Relaxed crystal structures

CdIn4As4Se (R3m), relaxed in HSE06:
{"group": "R3m", "cell": {"a": 4.321, "c": 53.117}, "sites": [["Cd", "3a", 0, 0, 0], ["In", "3a", 0, 0, 0.1982], ["In", "3a", 0, 0, 0.3987], ["In", "3a", 0, 0, 0.5978], ["In", "3a", 0, 0, 0.7984], ["As", "3a", 0, 0, 0.0491], ["As", "3a", 0, 0, 0.2484], ["As", "3a", 0, 0, 0.4489], ["As", "3a", 0, 0, 0.8486], ["Se", "3a", 0, 0, 0.6472]]}

CsLaCdSe3 (Cmcm), relaxed in HSE06:
{"group": "Cmcm", "cell": {"a": 4.459, "b": 16.2, "c": 11.634}, "sites": [["Cs", "4c", 0, 0.2559, 0.25], ["La", "4a", 0, 0, 0], ["Cd", "4c", 0, 0.5363, 0.25], ["Se", "4c", 0, 0.9394, 0.25], ["Se", "8f", 0, 0.3807, 0.5575]]}

Ag2CdSiSe2S2 (Pc), relaxed in HSE06:
{"group": "Pn", "cell": {"a": 8.255, "b": 7.003, "c": 6.712, "beta": 89.88}, "sites": [["Ag", "2a", 0.25, 0.3045, 0.995], ["Ag", "2a", -0.0007, 0.8654, 0.0044], ["Cd", "2a", 0.7398, 0.3091, 0.9933], ["Si", "2a", 0.4957, 0.8244, 0.0002], ["S", "2a", 0.4941, 0.8132, 0.3178], ["S", "2a", -0.0034, 0.8906, 0.3871], ["Se", "2a", 0.2255, 0.323, 0.3887], ["Se", "2a", 0.7676, 0.3243, 0.3877]]}

CsYCdSe3 (Cmcm), relaxed in HSE06:
{"group": "Cmcm", "cell": {"a": 4.282, "b": 16.253, "c": 11.174}, "sites": [["Cs", "4c", 0, 0.2568, 0.25], ["Y", "4a", 0, 0, 0], ["Cd", "4c", 0, 0.5397, 0.25], ["Se", "4c", 0, 0.9408, 0.25], ["Se", "8f", 0, 0.3836, 0.5461]]}
